Relaxed crystal structures

Ba2Mg3Cd (R-3m), relaxed in r2SCAN:
{"group": "R-3m", "cell": {"a": 6.519, "c": 16.101}, "sites": [["Ba", "6c", 0, 0, 0.3736], ["Mg", "9d", 0.5, 0, 0.5], ["Cd", "3a", 0, 0, 0]]}

MgZn2 (Fd-3m), relaxed in r2SCAN:
{"group": "Fd-3m", "origin": 2, "cell": {"a": 7.281}, "sites": [["Mg", "8a", 0.125, 0.125, 0.125], ["Zn", "16d", 0.5, 0.5, 0.5]]}

MgZn (Fd-3m), relaxed in r2SCAN:
{"group": "Fd-3m", "origin": 2, "cell": {"a": 6.504}, "sites": [["Zn", "8a", 0.125, 0.125, 0.125], ["Mg", "8b", 0.375, 0.375, 0.375]]}

Mg2BeZn3 (R-3m), relaxed in r2SCAN:
{"group": "R-3m", "cell": {"a": 5.065, "c": 12.087}, "sites": [["Mg", "6c", 0, 0, 0.3738], ["Zn", "9d", 0.5, 0, 0.5], ["Be", "3a", 0, 0, 0]]}

Mg4Zn3 (P6/mmm), relaxed in r2SCAN:
{"group": "P6/mmm", "cell": {"a": 5.134, "c": 5.612}, "sites": [["Zn", "3f", 0.5, 0, 0], ["Mg", "2d", "1/3", "2/3", 0.5], ["Mg", "2e", 0, 0, 0.2503]]}

LiMgZnAl (F-43m), relaxed in PBEsol:
{"group": "F-43m", "cell": {"a": 6.458}, "sites": [["Li", "4a", 0, 0, 0], ["Mg", "4b", 0.5, 0.5, 0.5], ["Zn", "4c", 0.25, 0.25, 0.25], ["Al", "4d", 0.75, 0.75, 0.75]]}

CaMg2 (Fd-3m), relaxed in r2SCAN:
{"group": "Fd-3m", "origin": 2, "cell": {"a": 8.79}, "sites": [["Ca", "8a", 0.125, 0.125, 0.125], ["Mg", "16d", 0.5, 0.5, 0.5]]}

YbMg2 (Fd-3m), relaxed in r2SCAN:
{"group": "Fd-3m", "origin": 2, "cell": {"a": 8.628}, "sites": [["Yb", "8a", 0.125, 0.125, 0.125], ["Mg", "16d", 0.5, 0.5, 0.5]]}
